Relaxed structures: I-42d AgInS2(101) on P4mm BaTiO3(110)

2 cells of AgInS2(101) on 3 of BaTiO3(110), with [010] along [1-10]; the film is strained by −4.3% and −4.4% in the plane and +5.5% along its normal. The learned potential PET-MAD placed the film on the substrate, for up to three pairs of terminations. DFT then relaxed up to 6 Å on each side of the interface, with the rest of the substrate held and the rest of the film rigid, and the same atoms of each slab alone.

The interface (20 Ag, 21 Ba, 20 In, 63 O, 40 S and 21 Ti atoms), relaxed in r2SCAN+rVV10:
185
Lattice="0 5.6231 0 -12.1137 0 0 0 0 60.48" pbc="T T F"
O -10.14 1.396 6.857
O -6.103 1.396 6.857
O -2.065 1.396 6.857
Ba -8.078 5.618 7.878
Ba -4.04 5.618 7.878
Ba -0.002 5.618 7.878
O -8.149 2.929 8.04
O -4.111 2.929 8.04
O -0.073 2.929 8.04
Ti -10.055 2.592 8.121
Ti -6.017 2.592 8.121
Ti -1.979 2.592 8.121
O -10.158 4.353 9.364
O -6.12 4.353 9.364
O -2.082 4.353 9.364
O -10.129 1.456 9.527
O -6.091 1.456 9.527
O -2.053 1.456 9.527
Ti -10.01 5.542 10.833
Ti -5.972 5.542 10.833
Ti -1.934 5.542 10.833
O -8.167 5.612 10.831
O -4.129 5.612 10.831
O -0.091 5.612 10.831
Ba -12.098 2.79 10.877
Ba -8.06 2.79 10.877
Ba -4.022 2.79 10.877
O -10.139 1.406 12.259
O -6.101 1.406 12.259
O -2.063 1.406 12.259
O -10.139 4.217 12.259
O -6.101 4.217 12.259
O -2.063 4.217 12.259
Ba -12.101 0 13.665
Ba -8.063 0 13.665
Ba -4.025 0 13.665
Ti -10.026 2.812 13.665
O -8.161 2.812 13.665
Ti -5.989 2.812 13.665
O -4.123 2.812 13.665
Ti -1.951 2.812 13.665
O -0.085 2.812 13.665
O -10.139 1.406 15.071
O -6.101 1.406 15.071
O -2.063 1.406 15.071
O -10.139 4.217 15.071
O -6.101 4.217 15.071
O -2.063 4.217 15.071
Ti -10.026 0 16.477
O -8.161 0 16.477
Ti -5.989 0 16.477
O -4.123 0 16.477
Ti -1.951 0 16.477
O -0.085 0 16.477
Ba -12.101 2.812 16.477
Ba -8.063 2.812 16.477
Ba -4.025 2.812 16.477
O -10.139 1.406 17.882
O -6.101 1.406 17.882
O -2.063 1.406 17.882
O -10.139 4.217 17.882
O -6.101 4.217 17.882
O -2.063 4.217 17.882
Ba -12.101 0 19.288
Ba -8.063 0 19.288
Ba -4.025 0 19.288
Ti -10.026 2.812 19.288
O -8.161 2.812 19.288
Ti -5.989 2.812 19.288
O -4.123 2.812 19.288
Ti -1.951 2.812 19.288
O -0.085 2.812 19.288
O -2.084 1.424 20.628
O -10.125 1.44 20.681
O -10.111 4.237 20.714
O -6.105 4.233 20.712
O -2.091 4.224 20.695
O -6.11 1.433 20.759
Ba -12.072 2.786 22.049
O -8.136 0.022 22.129
Ti -6.002 0.04 22.096
O -4.178 0.031 22.128
Ba -4.009 2.83 22.057
Ti -9.982 5.554 22.148
Ti -1.946 5.568 22.088
O -0.091 5.598 22.073
Ba -8.114 2.791 22.152
O -2.034 1.498 23.311
O -10.189 1.402 23.502
O -6.141 4.182 23.498
O -2.132 4.395 23.536
O -10.078 4.289 23.554
O -6.124 1.296 23.737
O -0.087 2.951 24.741
Ti -1.935 2.583 24.783
O -4.071 2.836 24.782
Ti -5.935 2.939 24.773
Ba -0.016 5.525 24.804
Ti -10.125 2.605 24.947
O -8.269 2.722 24.96
Ba -4 5.605 25.135
Ba -8.099 5.582 25.259
O -1.852 1.314 25.938
O -10.517 1.418 26.259
O -6.119 4.022 26.274
S -10.075 4.28 27.293
S -4.002 1.891 27.63
In -11.527 0.535 27.982
S -1.486 4.696 28.117
In -5.928 3.173 28.215
S -7.766 1.566 28.408
In -3.3 0.308 29.308
In -9.453 3.067 29.342
S -11.395 1.754 30.048
S -5.281 4.634 30.049
Ag -1.151 3.555 30.302
Ag -7.127 0.664 30.635
S -2.719 1.676 31.278
S -8.892 4.484 31.265
Ag -4.669 3.101 31.928
Ag -10.88 0.247 32.019
S -0.662 4.389 32.713
S -6.606 1.719 32.801
In -2.474 0.326 33.303
In -8.53 3.137 33.303
S -10.359 1.684 34.045
S -4.302 4.496 34.045
In -6.138 0.326 34.768
In -0.082 3.137 34.768
S -1.947 1.654 35.312
S -8.004 4.465 35.312
Ag -9.809 0.415 36.147
Ag -3.752 3.227 36.147
S -5.625 1.635 36.786
S -11.682 4.447 36.786
Ag -1.424 0.439 37.432
Ag -7.481 3.251 37.432
S -9.274 1.65 38.251
S -3.217 4.461 38.251
In -5.079 0.326 38.795
In -11.135 3.137 38.795
S -0.85 1.684 39.537
S -6.907 4.496 39.537
In -8.744 0.326 40.26
In -2.687 3.137 40.26
S -4.552 1.654 40.804
S -10.609 4.465 40.804
Ag -0.3 0.415 41.639
Ag -6.357 3.227 41.639
S -8.23 1.635 42.278
S -2.173 4.447 42.278
Ag -4.029 0.439 42.924
Ag -10.086 3.251 42.924
S -11.879 1.65 43.743
S -5.822 4.461 43.743
In -7.684 0.326 44.288
In -1.627 3.137 44.288
S -3.455 1.684 45.029
S -9.512 4.496 45.029
In -11.349 0.326 45.753
In -5.292 3.137 45.753
S -7.157 1.654 46.296
S -1.1 4.465 46.296
Ag -2.906 0.415 47.131
Ag -8.962 3.227 47.131
S -10.835 1.635 47.77
S -4.778 4.447 47.77
Ag -6.634 0.439 48.416
Ag -0.578 3.251 48.416
S -2.38 1.628 49.265
S -8.437 4.44 49.265
In -10.331 0.274 49.745
In -4.274 3.085 49.745
S -6.163 1.701 50.525
S -0.106 4.512 50.525
In -1.902 0.37 51.368
In -7.959 3.181 51.368
S -9.995 1.777 51.688
S -3.938 4.589 51.688
Ag -6.174 0.012 52.318
Ag -0.117 2.824 52.318
Ag -8.947 0.087 52.947
Ag -2.89 2.899 52.947
S -1.423 1.192 53.618
S -7.479 4.003 53.618

The strained slab of I-42d AgInS2(101) alone (20 Ag, 20 In and 40 S atoms), relaxed in r2SCAN+rVV10:
80
Lattice="0 5.6231 0 -12.1137 0 0 0 0 40.32" pbc="T T F"
S -3.847 1.798 7.016
S -9.904 4.61 7.016
S -7.723 1.566 8.001
S -1.666 4.378 8.001
In -5.662 2.785 8.168
In -11.718 5.597 8.168
In -3.342 0.3 8.862
In -9.398 3.113 8.862
S -11.414 1.859 9.635
S -5.358 4.671 9.634
Ag -7.297 0.66 10.292
Ag -1.241 3.471 10.292
S -2.902 1.618 10.932
S -8.958 4.43 10.932
Ag -10.831 0.379 11.567
Ag -4.774 3.191 11.567
S -6.656 1.703 12.459
S -0.599 4.514 12.458
In -2.526 0.318 12.978
In -8.583 3.13 12.978
S -10.411 1.677 13.719
S -4.354 4.489 13.719
In -6.191 0.318 14.443
In -0.134 3.13 14.443
S -2 1.646 14.986
S -8.056 4.458 14.986
Ag -9.862 0.408 15.821
Ag -3.805 3.219 15.821
S -5.677 1.628 16.46
S -11.734 4.439 16.46
Ag -1.477 0.432 17.106
Ag -7.534 3.243 17.106
S -9.326 1.642 17.926
S -3.269 4.454 17.926
In -5.131 0.318 18.47
In -11.188 3.13 18.47
S -0.902 1.677 19.211
S -6.959 4.489 19.211
In -8.796 0.318 19.935
In -2.739 3.13 19.935
S -4.605 1.646 20.478
S -10.662 4.458 20.478
Ag -0.353 0.408 21.313
Ag -6.41 3.219 21.313
S -8.282 1.628 21.952
S -2.225 4.439 21.952
Ag -4.082 0.432 22.598
Ag -10.139 3.243 22.598
S -11.931 1.642 23.418
S -5.875 4.454 23.418
In -7.736 0.318 23.962
In -1.679 3.13 23.962
S -3.507 1.677 24.703
S -9.564 4.489 24.703
In -11.401 0.318 25.427
In -5.344 3.13 25.427
S -7.21 1.646 25.971
S -1.153 4.458 25.971
Ag -2.958 0.408 26.805
Ag -9.015 3.219 26.805
S -10.887 1.628 27.444
S -4.83 4.439 27.444
Ag -6.687 0.432 28.09
Ag -0.63 3.243 28.09
S -2.432 1.621 28.939
S -8.489 4.432 28.939
In -10.383 0.266 29.419
In -4.326 3.078 29.419
S -6.215 1.693 30.199
S -0.158 4.505 30.199
In -1.954 0.362 31.043
In -8.011 3.174 31.043
S -10.047 1.77 31.362
S -3.991 4.582 31.362
Ag -6.226 0.005 31.992
Ag -0.169 2.816 31.992
Ag -9 0.08 32.622
Ag -2.943 2.891 32.622
S -1.475 1.184 33.293
S -7.532 3.996 33.293

The interface (20 Ag, 21 Ba, 20 In, 63 O, 40 S and 21 Ti atoms), relaxed in r2SCAN+rVV10:
185
Lattice="0 5.6231 0 -12.1137 0 0 0 0 60.48" pbc="T T F"
O -10.14 1.396 6.893
O -6.103 1.396 6.893
O -2.065 1.396 6.893
Ba -8.078 5.618 7.914
Ba -4.04 5.618 7.914
Ba -0.002 5.618 7.914
O -8.149 2.929 8.076
O -4.111 2.929 8.076
O -0.073 2.929 8.076
Ti -10.055 2.592 8.157
Ti -6.017 2.592 8.157
Ti -1.979 2.592 8.157
O -10.158 4.353 9.4
O -6.12 4.353 9.4
O -2.082 4.353 9.4
O -10.129 1.456 9.563
O -6.091 1.456 9.563
O -2.053 1.456 9.563
Ba -12.098 2.79 10.913
Ba -8.06 2.79 10.913
Ba -4.022 2.79 10.913
Ti -10.01 5.542 10.87
Ti -5.972 5.542 10.87
Ti -1.934 5.542 10.87
O -8.167 5.612 10.867
O -4.129 5.612 10.867
O -0.091 5.612 10.867
O -10.139 1.406 12.295
O -6.101 1.406 12.295
O -2.063 1.406 12.295
O -10.139 4.217 12.295
O -6.101 4.217 12.295
O -2.063 4.217 12.295
Ba -12.101 0 13.701
Ba -8.063 0 13.701
Ba -4.025 0 13.701
Ti -10.026 2.812 13.701
O -8.161 2.812 13.701
Ti -5.989 2.812 13.701
O -4.123 2.812 13.701
Ti -1.951 2.812 13.701
O -0.085 2.812 13.701
O -10.139 1.406 15.107
O -6.101 1.406 15.107
O -2.063 1.406 15.107
O -10.139 4.217 15.107
O -6.101 4.217 15.107
O -2.063 4.217 15.107
Ti -10.026 0 16.513
O -8.161 0 16.513
Ti -5.989 0 16.513
O -4.123 0 16.513
Ti -1.951 0 16.513
O -0.085 0 16.513
Ba -12.101 2.812 16.513
Ba -8.063 2.812 16.513
Ba -4.025 2.812 16.513
O -10.139 1.406 17.919
O -6.101 1.406 17.919
O -2.063 1.406 17.919
O -10.139 4.217 17.919
O -6.101 4.217 17.919
O -2.063 4.217 17.919
Ba -12.101 0 19.324
Ba -8.063 0 19.324
Ba -4.025 0 19.324
Ti -10.026 2.812 19.324
O -8.161 2.812 19.324
Ti -5.989 2.812 19.324
O -4.123 2.812 19.324
Ti -1.951 2.812 19.324
O -0.085 2.812 19.324
O -10.147 1.429 20.714
O -6.106 1.431 20.687
O -2.06 4.204 20.704
O -2.062 1.411 20.77
O -10.152 4.224 20.758
O -6.095 4.233 20.762
O -8.195 0.004 22.144
O -4.111 0.019 22.148
Ba -8.06 2.814 22.083
Ba -4.017 2.818 22.125
Ba -0.008 2.835 22.129
Ti -10.037 5.573 22.131
O -0.093 0.024 22.152
Ti -1.938 0.065 22.173
Ti -5.946 5.582 22.154
O -6.111 1.51 23.404
O -10.147 1.45 23.482
O -2.061 4.171 23.46
O -10.194 4.358 23.641
O -6.081 4.405 23.637
O -2.063 1.279 23.67
Ti -10.029 2.669 24.813
Ti -6.023 2.651 24.84
O -8.169 2.901 24.78
O -4.126 2.842 24.896
O -0.054 2.88 24.914
Ti -1.981 3.022 24.889
Ba -8.086 0.04 24.959
Ba -0.009 0.051 25.146
Ba -4.024 0.042 25.178
O -6.138 1.424 26.071
O -2.119 4.216 26.169
O -10.139 1.579 26.256
S -1.751 1.364 27.472
Ag -11.79 2.773 27.626
S -7.613 4.214 27.599
Ag -6.262 0.449 28.197
Ag -9.218 0.624 28.234
Ag -2.759 3.527 28.317
S -11.148 4.664 29.037
S -4.902 2.068 29.302
In -1.018 0.445 29.61
In -6.969 3.351 29.784
S -8.848 1.865 30.412
S -2.764 4.608 30.551
In -10.674 3.355 31.112
In -4.606 0.487 31.172
S -0.409 1.807 31.589
S -6.566 4.753 31.757
Ag -8.459 0.621 32.56
Ag -2.208 3.201 32.657
S -4.282 1.855 33.184
S -10.339 4.666 33.184
Ag -0.081 0.659 33.83
Ag -6.138 3.47 33.83
S -7.931 1.869 34.65
S -1.874 4.681 34.65
In -3.735 0.546 35.194
In -9.792 3.357 35.194
S -11.621 1.904 35.936
S -5.564 4.716 35.936
In -7.401 0.546 36.659
In -1.344 3.357 36.659
S -3.209 1.873 37.202
S -9.266 4.685 37.202
Ag -11.071 0.635 38.037
Ag -5.014 3.447 38.037
S -6.887 1.855 38.677
S -0.83 4.666 38.677
Ag -2.686 0.659 39.322
Ag -8.743 3.47 39.322
S -10.536 1.869 40.142
S -4.479 4.681 40.142
In -6.34 0.546 40.686
In -0.284 3.357 40.686
S -2.112 1.904 41.428
S -8.169 4.716 41.428
In -10.005 0.546 42.151
In -3.949 3.357 42.151
S -5.814 1.873 42.695
S -11.871 4.685 42.695
Ag -1.562 0.635 43.53
Ag -7.619 3.447 43.53
S -9.492 1.855 44.169
S -3.435 4.666 44.169
Ag -5.291 0.659 44.815
Ag -11.348 3.47 44.815
S -1.027 1.869 45.634
S -7.084 4.681 45.634
In -8.945 0.546 46.178
In -2.889 3.357 46.178
S -4.717 1.904 46.92
S -10.774 4.716 46.92
In -0.497 0.546 47.643
In -6.554 3.357 47.643
S -8.419 1.873 48.187
S -2.362 4.685 48.187
Ag -4.241 0.561 49.035
Ag -10.298 3.373 49.035
S -0.078 1.826 49.689
S -6.135 4.637 49.689
Ag -7.813 0.844 50.371
Ag -1.756 3.656 50.371
S -3.702 2.055 50.976
S -9.759 4.867 50.976
In -11.77 0.49 51.759
In -5.713 3.301 51.759
In -3.397 0.155 52.429
In -9.454 2.967 52.429
S -7.383 1.768 52.652
S -1.327 4.58 52.652
S -11.263 1.997 53.601
S -5.206 4.809 53.601

The strained slab of I-42d AgInS2(101) alone (20 Ag, 20 In and 40 S atoms), relaxed in r2SCAN+rVV10:
80
Lattice="0 5.6231 0 -12.1137 0 0 0 0 40.32" pbc="T T F"
S -1.547 1.395 7.029
S -7.613 4.208 7.031
Ag -6.11 0.275 7.666
Ag -0.043 3.083 7.665
Ag -8.843 0.24 8.396
Ag -2.781 3.046 8.388
S -5.031 1.964 8.904
S -11.086 4.775 8.908
In -7.079 3.348 9.249
In -1.023 0.533 9.251
S -8.834 1.892 10.216
S -2.777 4.7 10.21
In -4.684 0.492 10.872
In -10.746 3.3 10.875
S -0.518 1.822 11.328
S -6.568 4.634 11.326
Ag -8.362 0.489 12.31
Ag -2.308 3.307 12.309
S -4.322 1.868 12.874
S -10.379 4.68 12.874
Ag -0.122 0.672 13.52
Ag -6.179 3.484 13.52
S -7.971 1.883 14.34
S -1.914 4.695 14.34
In -3.776 0.559 14.884
In -9.833 3.37 14.884
S -11.661 1.918 15.625
S -5.604 4.729 15.625
In -7.441 0.559 16.349
In -1.384 3.371 16.349
S -3.25 1.887 16.892
S -9.306 4.699 16.892
Ag -11.112 0.648 17.727
Ag -5.055 3.46 17.727
S -6.927 1.868 18.366
S -0.87 4.68 18.366
Ag -2.727 0.672 19.012
Ag -8.784 3.484 19.012
S -10.576 1.883 19.832
S -4.52 4.695 19.832
In -6.381 0.559 20.376
In -0.324 3.37 20.376
S -2.152 1.918 21.118
S -8.209 4.729 21.118
In -10.046 0.559 21.841
In -3.989 3.371 21.841
S -5.855 1.887 22.385
S -11.912 4.699 22.385
Ag -1.603 0.648 23.22
Ag -7.66 3.46 23.22
S -9.532 1.868 23.859
S -3.476 4.68 23.859
Ag -5.332 0.672 24.505
Ag -11.389 3.484 24.505
S -1.068 1.883 25.324
S -7.125 4.695 25.324
In -8.986 0.559 25.868
In -2.929 3.37 25.868
S -4.758 1.918 26.61
S -10.814 4.729 26.61
In -0.537 0.559 27.333
In -6.594 3.371 27.333
S -8.46 1.887 27.877
S -2.403 4.699 27.877
Ag -4.282 0.575 28.725
Ag -10.338 3.387 28.725
S -0.118 1.839 29.379
S -6.175 4.651 29.379
Ag -7.854 0.858 30.061
Ag -1.797 3.67 30.061
S -3.742 2.069 30.666
S -9.799 4.881 30.666
In -11.811 0.503 31.449
In -5.754 3.315 31.449
In -3.438 0.169 32.119
In -9.495 2.98 32.119
S -7.424 1.782 32.342
S -1.367 4.593 32.342
S -11.304 2.01 33.291
S -5.247 4.822 33.291
